Relaxed structures from a DFT study of Cr on Ni's site at the 1/2⟨110⟩ edge dislocation in Ni (Fm-3m)

They can include metastable forms and reference structures, such as a clean host or a free molecule. Learned potentials proposed many of the starting structures, and made any amorphous part.

The defect in the perfect supercell (CrNi287, net moment 179.5 μB), relaxed in RPBE with the first 48 atoms held:
288
Lattice="20.1097 0 0 10.0548 18.4719 0 0 0 8.7077" pbc="T T T"
Ni 5.027 6.157 0
Ni 7.541 6.157 0
Ni 10.055 6.157 0
Ni 12.569 6.157 0
Ni 8.798 2.052 0.726
Ni 16.339 8.21 0.726
Ni 18.853 8.21 0.726
Ni 21.367 8.21 0.726
Ni 18.853 14.367 0.726
Ni 7.541 4.105 1.451
Ni 10.055 4.105 1.451
Ni 17.596 10.262 1.451
Ni 20.11 10.262 1.451
Ni 8.798 0 2.177
Ni 6.284 6.157 2.177
Ni 8.798 6.157 2.177
Ni 11.312 6.157 2.177
Ni 18.853 12.315 2.177
Ni 15.082 8.21 2.903
Ni 17.596 8.21 2.903
Ni 20.11 8.21 2.903
Ni 22.623 8.21 2.903
Ni 8.798 4.105 3.628
Ni 18.853 10.262 3.628
Ni 5.027 6.157 4.354
Ni 7.541 6.157 4.354
Ni 10.055 6.157 4.354
Ni 12.569 6.157 4.354
Ni 8.798 2.052 5.08
Ni 16.339 8.21 5.08
Ni 18.853 8.21 5.08
Ni 21.367 8.21 5.08
Ni 18.853 14.367 5.08
Ni 7.541 4.105 5.805
Ni 10.055 4.105 5.805
Ni 17.596 10.262 5.805
Ni 20.11 10.262 5.805
Ni 8.798 0 6.531
Ni 6.284 6.157 6.531
Ni 8.798 6.157 6.531
Ni 11.312 6.157 6.531
Ni 18.853 12.315 6.531
Ni 15.082 8.21 7.257
Ni 17.596 8.21 7.257
Ni 20.11 8.21 7.257
Ni 22.623 8.21 7.257
Ni 8.798 4.105 7.982
Ni 18.853 10.262 7.982
Ni 0.002 0.003 0
Ni 2.516 0.001 0
Ni 5.028 0 0.001
Ni 7.541 0.001 0
Ni 10.054 0.001 0
Ni 12.568 0 0.001
Ni 15.08 0.002 0
Ni 17.594 0.003 0
Ni 15.082 6.158 0
Ni 17.596 6.158 0
Ni 20.11 6.158 0
Ni 22.624 6.158 0
Ni 7.541 12.312 0.001
Ni 10.055 12.312 0.001
Ni 12.568 12.315 0
Ni 15.082 12.315 0
Ni 17.596 12.314 0
Ni 20.11 12.315 0
Ni 22.623 12.315 0
Ni 25.138 12.315 0
Ni 1.262 2.06 0.728
Ni 3.771 2.053 0.726
Ni 6.285 2.053 0.726
Ni 11.312 2.053 0.726
Ni 13.825 2.053 0.726
Ni 16.334 2.06 0.728
Ni 18.853 2.055 0.725
Ni 6.284 8.209 0.726
Ni 8.798 8.209 0.726
Ni 11.312 8.209 0.726
Ni 13.825 8.21 0.726
Ni 23.88 8.21 0.726
Ni 8.797 14.365 0.728
Ni 11.311 14.367 0.726
Ni 13.826 14.367 0.725
Ni 16.339 14.367 0.725
Ni 21.366 14.367 0.725
Ni 23.88 14.367 0.725
Ni 26.394 14.367 0.726
Ni 12.572 16.42 1.449
Ni 25.133 16.42 1.449
Ni 2.516 4.108 1.452
Ni 5.028 4.105 1.451
Ni 12.568 4.105 1.451
Ni 15.08 4.108 1.452
Ni 17.596 4.106 1.45
Ni 20.11 4.106 1.45
Ni 7.541 10.261 1.452
Ni 10.055 10.261 1.452
Ni 12.568 10.262 1.452
Ni 15.082 10.262 1.451
Ni 22.624 10.262 1.451
Ni 25.137 10.262 1.452
Ni 10.056 16.42 1.453
Ni 15.084 16.419 1.451
Ni 17.596 16.419 1.452
Ni 20.109 16.419 1.452
Ni 22.622 16.42 1.451
Ni 27.649 16.419 1.452
Ni 1.259 0.001 2.177
Ni 3.772 0 2.177
Ni 6.285 0 2.177
Ni 11.311 0 2.177
Ni 13.824 0.001 2.177
Ni 16.337 0.001 2.177
Ni 18.853 0 2.175
Ni 3.771 6.158 2.177
Ni 13.825 6.158 2.177
Ni 16.339 6.158 2.177
Ni 18.853 6.158 2.177
Ni 21.366 6.158 2.177
Ni 8.798 12.307 2.183
Ni 11.311 12.315 2.177
Ni 13.825 12.315 2.177
Ni 16.339 12.315 2.177
Ni 21.367 12.315 2.177
Ni 23.88 12.315 2.177
Ni 26.395 12.315 2.177
Ni 2.514 2.053 2.903
Ni 5.028 2.053 2.903
Ni 7.541 2.053 2.903
Ni 10.055 2.053 2.903
Ni 12.568 2.053 2.903
Ni 15.082 2.053 2.903
Ni 17.596 2.053 2.9
Ni 20.11 2.053 2.901
Ni 5.027 8.21 2.903
Ni 7.541 8.209 2.903
Ni 10.055 8.209 2.903
Ni 12.568 8.21 2.903
Ni 10.055 14.367 2.906
Ni 12.569 14.367 2.902
Ni 15.083 14.367 2.902
Ni 17.596 14.367 2.903
Ni 20.11 14.367 2.903
Ni 22.623 14.367 2.902
Ni 25.137 14.367 2.902
Ni 27.651 14.367 2.905
Ni 3.771 4.105 3.629
Ni 6.284 4.105 3.628
Ni 11.312 4.105 3.628
Ni 13.825 4.105 3.629
Ni 16.339 4.105 3.628
Ni 18.853 4.108 3.625
Ni 21.366 4.105 3.628
Ni 6.285 10.262 3.629
Ni 8.798 10.259 3.631
Ni 11.312 10.262 3.629
Ni 13.826 10.262 3.628
Ni 16.339 10.262 3.628
Ni 21.366 10.262 3.628
Ni 23.88 10.262 3.628
Ni 11.321 16.419 3.628
Ni 13.827 16.419 3.628
Ni 16.34 16.419 3.628
Ni 18.853 16.419 3.628
Ni 21.366 16.419 3.628
Ni 23.878 16.42 3.628
Ni 26.384 16.42 3.628
Ni 28.908 16.419 3.628
Ni 0 0 4.351
Ni 2.514 0 4.354
Ni 5.028 0 4.354
Ni 7.541 0 4.354
Ni 10.055 0 4.354
Ni 12.568 0 4.354
Ni 15.082 0 4.354
Ni 17.596 0 4.35
Ni 15.082 6.157 4.354
Ni 17.596 6.158 4.354
Ni 20.11 6.158 4.354
Ni 22.623 6.157 4.354
Ni 7.541 12.315 4.356
Ni 10.055 12.314 4.356
Ni 12.569 12.314 4.354
Ni 15.083 12.314 4.354
Ni 17.596 12.314 4.354
Ni 20.11 12.315 4.354
Ni 22.623 12.314 4.354
Ni 25.137 12.314 4.353
Ni 1.256 2.052 5.079
Ni 3.77 2.052 5.08
Ni 6.284 2.052 5.08
Ni 11.312 2.053 5.08
Ni 13.825 2.052 5.08
Ni 16.34 2.052 5.079
Ni 18.853 2.06 5.073
Ni 6.284 8.209 5.08
Ni 8.798 8.209 5.08
Ni 11.311 8.209 5.08
Ni 13.826 8.209 5.08
Ni 23.88 8.209 5.08
Ni 8.798 14.367 5.081
Ni 11.314 14.366 5.079
Ni 13.827 14.366 5.079
Ni 16.34 14.367 5.079
Ni 21.366 14.367 5.079
Ni 23.879 14.367 5.079
Ni 26.392 14.366 5.079
Ni 2.514 4.105 5.805
Ni 5.027 4.105 5.805
Ni 12.569 4.105 5.805
Ni 15.082 4.105 5.805
Ni 17.596 4.106 5.805
Ni 20.11 4.106 5.804
Ni 7.541 10.261 5.806
Ni 10.055 10.261 5.806
Ni 12.57 10.259 5.804
Ni 15.083 10.262 5.805
Ni 22.623 10.262 5.805
Ni 25.135 10.259 5.804
Ni 10.057 16.419 5.803
Ni 12.573 16.419 5.807
Ni 15.084 16.419 5.805
Ni 17.597 16.419 5.805
Ni 20.109 16.419 5.805
Ni 22.622 16.419 5.805
Ni 25.133 16.419 5.807
Ni 27.649 16.419 5.803
Ni 1.257 0 6.53
Ni 3.771 0 6.531
Ni 6.284 0 6.531
Ni 11.312 0 6.531
Ni 13.825 0 6.531
Ni 16.34 0 6.53
Ni 18.852 0.003 6.528
Ni 3.77 6.157 6.531
Ni 13.826 6.157 6.531
Ni 16.339 6.158 6.531
Ni 18.853 6.158 6.531
Ni 21.367 6.158 6.531
Ni 8.798 12.312 6.532
Ni 11.316 12.307 6.529
Ni 13.826 12.314 6.531
Ni 16.34 12.314 6.531
Ni 21.366 12.314 6.531
Ni 23.88 12.314 6.53
Ni 26.389 12.307 6.529
Ni 2.513 2.052 7.256
Ni 5.027 2.052 7.257
Ni 7.541 2.053 7.257
Ni 10.055 2.053 7.257
Ni 12.569 2.053 7.257
Ni 15.083 2.052 7.256
Ni 17.596 2.055 7.255
Ni 20.11 2.055 7.256
Ni 5.027 8.209 7.257
Ni 7.541 8.209 7.257
Ni 10.055 8.209 7.257
Ni 12.569 8.209 7.257
Ni 10.056 14.364 7.256
Ni 12.571 14.365 7.256
Ni 15.083 14.367 7.256
Ni 17.596 14.366 7.256
Ni 20.11 14.366 7.256
Ni 22.622 14.367 7.256
Ni 25.135 14.366 7.256
Ni 27.649 14.365 7.256
Ni 3.77 4.105 7.982
Ni 6.284 4.105 7.982
Ni 11.312 4.105 7.982
Ni 13.826 4.105 7.982
Ni 16.339 4.106 7.982
Ni 18.853 4.107 7.981
Ni 21.367 4.106 7.982
Ni 6.284 10.261 7.982
Ni 8.798 10.26 7.983
Ni 11.312 10.261 7.982
Ni 13.825 10.262 7.982
Ni 16.339 10.262 7.982
Ni 21.367 10.262 7.982
Ni 23.88 10.262 7.982
Ni 11.314 16.419 7.982
Ni 13.835 16.419 7.982
Ni 16.343 16.419 7.982
Ni 18.853 16.419 7.982
Ni 21.362 16.42 7.982
Ni 23.871 16.42 7.982
Ni 26.39 16.42 7.981
Cr 28.908 16.42 7.982

The defect in the perfect supercell (CrNi287, net moment 184.8 μB), relaxed in RPBE with the first 48 atoms held:
288
Lattice="20.1097 0 0 10.0548 18.4719 0 0 0 8.7077" pbc="T T T"
Ni 5.027 6.157 0
Ni 7.541 6.157 0
Ni 10.055 6.157 0
Ni 12.569 6.157 0
Ni 8.798 2.052 0.726
Ni 16.339 8.21 0.726
Ni 18.853 8.21 0.726
Ni 21.367 8.21 0.726
Ni 18.853 14.367 0.726
Ni 7.541 4.105 1.451
Ni 10.055 4.105 1.451
Ni 17.596 10.262 1.451
Ni 20.11 10.262 1.451
Ni 8.798 0 2.177
Ni 6.284 6.157 2.177
Ni 8.798 6.157 2.177
Ni 11.312 6.157 2.177
Ni 18.853 12.315 2.177
Ni 15.082 8.21 2.903
Ni 17.596 8.21 2.903
Ni 20.11 8.21 2.903
Ni 22.623 8.21 2.903
Ni 8.798 4.105 3.628
Ni 18.853 10.262 3.628
Ni 5.027 6.157 4.354
Ni 7.541 6.157 4.354
Ni 10.055 6.157 4.354
Ni 12.569 6.157 4.354
Ni 8.798 2.052 5.08
Ni 16.339 8.21 5.08
Ni 18.853 8.21 5.08
Ni 21.367 8.21 5.08
Ni 18.853 14.367 5.08
Ni 7.541 4.105 5.805
Ni 10.055 4.105 5.805
Ni 17.596 10.262 5.805
Ni 20.11 10.262 5.805
Ni 8.798 0 6.531
Ni 6.284 6.157 6.531
Ni 8.798 6.157 6.531
Ni 11.312 6.157 6.531
Ni 18.853 12.315 6.531
Ni 15.082 8.21 7.257
Ni 17.596 8.21 7.257
Ni 20.11 8.21 7.257
Ni 22.623 8.21 7.257
Ni 8.798 4.105 7.982
Ni 18.853 10.262 7.982
Ni 0.001 0.003 0
Ni 2.514 0 0
Ni 5.029 0 0.001
Ni 7.542 0 0
Ni 10.054 0 0
Ni 12.567 0.001 0.001
Ni 15.082 0.001 -0.001
Ni 17.594 0.003 0
Ni 15.082 6.158 0
Ni 17.596 6.158 0
Ni 20.11 6.158 0
Ni 22.623 6.158 0
Ni 7.541 12.314 0.001
Ni 10.054 12.314 0.001
Ni 12.567 12.315 0
Ni 15.082 12.315 0
Ni 17.596 12.315 0
Ni 20.11 12.315 0
Ni 22.623 12.315 0
Ni 25.138 12.315 -0.001
Ni 1.264 2.065 0.729
Ni 3.772 2.053 0.726
Ni 6.285 2.053 0.726
Ni 11.311 2.053 0.726
Ni 13.824 2.053 0.726
Ni 16.332 2.065 0.729
Ni 18.853 2.054 0.724
Ni 6.284 8.209 0.726
Ni 8.798 8.209 0.726
Ni 11.312 8.209 0.726
Ni 13.825 8.21 0.726
Ni 23.881 8.21 0.726
Ni 8.797 14.365 0.728
Ni 11.311 14.367 0.726
Ni 13.825 14.367 0.725
Ni 16.34 14.367 0.726
Ni 21.366 14.367 0.725
Ni 23.88 14.368 0.724
Ni 26.394 14.367 0.726
Ni 17.596 4.107 1.45
Ni 20.11 4.107 1.45
Ni 12.571 16.42 1.448
Ni 25.134 16.42 1.448
Ni 2.516 4.108 1.452
Ni 5.028 4.105 1.452
Ni 12.568 4.105 1.452
Ni 15.08 4.109 1.452
Ni 7.541 10.261 1.452
Ni 10.055 10.261 1.452
Ni 12.568 10.262 1.452
Ni 15.082 10.262 1.451
Ni 22.624 10.262 1.451
Ni 25.138 10.263 1.451
Ni 10.055 16.42 1.452
Ni 15.084 16.42 1.452
Ni 17.597 16.419 1.452
Ni 20.109 16.419 1.452
Ni 22.621 16.42 1.451
Ni 27.649 16.42 1.452
Ni 1.257 0 2.175
Ni 3.771 0 2.177
Ni 6.285 0 2.177
Ni 11.311 0 2.177
Ni 13.825 0 2.177
Ni 16.338 0.001 2.175
Ni 18.853 0 2.175
Ni 3.77 6.157 2.177
Ni 13.825 6.157 2.177
Ni 16.339 6.159 2.177
Ni 18.853 6.158 2.177
Ni 21.367 6.158 2.177
Ni 8.798 12.303 2.187
Ni 11.31 12.315 2.177
Ni 13.825 12.315 2.176
Ni 16.339 12.315 2.177
Ni 21.367 12.315 2.177
Ni 23.881 12.315 2.176
Ni 26.395 12.315 2.177
Ni 2.514 2.052 2.903
Ni 5.028 2.052 2.903
Ni 7.541 2.053 2.903
Ni 10.055 2.053 2.903
Ni 12.568 2.053 2.903
Ni 15.081 2.053 2.903
Ni 17.596 2.053 2.899
Ni 20.11 2.052 2.899
Ni 5.027 8.21 2.903
Ni 7.541 8.209 2.903
Ni 10.055 8.209 2.903
Ni 12.569 8.21 2.903
Ni 10.055 14.368 2.905
Ni 12.569 14.367 2.902
Ni 15.082 14.367 2.902
Ni 17.596 14.367 2.903
Ni 20.11 14.367 2.903
Ni 22.623 14.367 2.902
Ni 25.137 14.367 2.902
Ni 27.651 14.368 2.905
Ni 3.771 4.105 3.629
Ni 6.284 4.105 3.628
Ni 11.312 4.105 3.628
Ni 13.825 4.105 3.629
Ni 16.339 4.105 3.628
Ni 18.853 4.108 3.625
Ni 21.367 4.105 3.628
Ni 6.284 10.262 3.629
Ni 8.798 10.259 3.631
Ni 11.312 10.262 3.629
Ni 13.826 10.262 3.628
Ni 16.34 10.262 3.628
Ni 21.366 10.262 3.628
Ni 23.88 10.262 3.627
Ni 11.326 16.419 3.628
Ni 13.828 16.419 3.628
Ni 16.34 16.419 3.628
Ni 18.853 16.419 3.628
Ni 21.365 16.419 3.628
Ni 23.877 16.42 3.628
Ni 26.379 16.42 3.628
Ni 28.908 16.419 3.628
Ni 0 -0.001 4.351
Ni 2.514 -0.001 4.354
Ni 5.028 0 4.354
Ni 7.541 0 4.354
Ni 10.055 0 4.354
Ni 12.568 0 4.354
Ni 15.082 0 4.354
Ni 17.596 -0.001 4.351
Ni 15.082 6.157 4.354
Ni 17.596 6.159 4.354
Ni 20.11 6.158 4.354
Ni 22.623 6.157 4.354
Ni 7.541 12.315 4.357
Ni 10.055 12.315 4.357
Ni 12.569 12.314 4.353
Ni 15.082 12.315 4.354
Ni 17.596 12.315 4.354
Ni 20.11 12.315 4.354
Ni 22.623 12.315 4.353
Ni 25.136 12.315 4.353
Ni 1.255 2.052 5.079
Ni 3.77 2.052 5.08
Ni 6.284 2.052 5.08
Ni 11.312 2.053 5.08
Ni 13.826 2.052 5.08
Ni 16.34 2.052 5.079
Ni 18.853 2.064 5.069
Ni 6.284 8.209 5.08
Ni 8.798 8.209 5.08
Ni 11.312 8.209 5.08
Ni 13.825 8.21 5.08
Ni 23.88 8.21 5.08
Ni 8.798 14.367 5.081
Ni 11.313 14.366 5.081
Ni 13.826 14.367 5.08
Ni 16.34 14.367 5.079
Ni 21.366 14.367 5.079
Ni 23.88 14.367 5.079
Ni 26.393 14.367 5.081
Ni 2.513 4.104 5.805
Ni 5.027 4.105 5.805
Ni 12.569 4.105 5.805
Ni 15.083 4.105 5.805
Ni 17.596 4.106 5.804
Ni 20.11 4.106 5.804
Ni 7.541 10.26 5.806
Ni 10.055 10.26 5.807
Ni 12.571 10.258 5.804
Ni 15.083 10.262 5.805
Ni 22.623 10.262 5.805
Ni 25.135 10.259 5.804
Ni 10.056 16.418 5.803
Ni 12.571 16.419 5.808
Ni 15.084 16.419 5.805
Ni 17.597 16.419 5.805
Ni 20.109 16.42 5.805
Ni 22.621 16.419 5.805
Ni 25.135 16.419 5.808
Ni 27.65 16.419 5.803
Ni 1.256 -0.001 6.53
Ni 3.771 -0.001 6.532
Ni 6.285 0 6.531
Ni 11.311 0 6.531
Ni 13.825 0 6.532
Ni 16.34 0 6.53
Ni 18.853 0.003 6.527
Ni 3.77 6.157 6.531
Ni 13.826 6.157 6.531
Ni 16.339 6.158 6.531
Ni 18.853 6.158 6.531
Ni 21.367 6.158 6.531
Ni 8.798 12.313 6.532
Ni 11.319 12.302 6.528
Ni 13.826 12.314 6.53
Ni 16.34 12.314 6.531
Ni 21.366 12.314 6.53
Ni 23.879 12.314 6.53
Ni 26.387 12.302 6.527
Ni 2.513 2.052 7.257
Ni 5.027 2.052 7.257
Ni 7.541 2.053 7.257
Ni 10.055 2.053 7.257
Ni 12.569 2.052 7.257
Ni 15.083 2.052 7.256
Ni 17.597 2.053 7.255
Ni 20.109 2.053 7.255
Ni 5.027 8.209 7.257
Ni 7.541 8.209 7.257
Ni 10.055 8.209 7.257
Ni 12.569 8.209 7.257
Ni 10.056 14.364 7.257
Ni 12.569 14.366 7.257
Ni 15.083 14.366 7.256
Ni 17.597 14.367 7.256
Ni 20.109 14.367 7.256
Ni 22.622 14.366 7.256
Ni 25.137 14.367 7.256
Ni 27.65 14.364 7.256
Ni 3.77 4.105 7.982
Ni 6.284 4.105 7.982
Ni 11.312 4.105 7.982
Ni 13.826 4.105 7.982
Ni 16.339 4.107 7.981
Ni 18.853 4.105 7.981
Ni 21.367 4.106 7.981
Ni 6.284 10.261 7.983
Ni 8.798 10.262 7.983
Ni 11.312 10.261 7.983
Ni 13.825 10.262 7.982
Ni 16.339 10.262 7.982
Ni 21.367 10.262 7.982
Ni 23.88 10.262 7.982
Ni 11.313 16.419 7.982
Ni 13.84 16.419 7.982
Ni 16.343 16.419 7.982
Ni 18.853 16.419 7.982
Ni 21.362 16.42 7.982
Ni 23.866 16.42 7.982
Ni 26.392 16.42 7.981
Cr 28.908 16.419 7.982
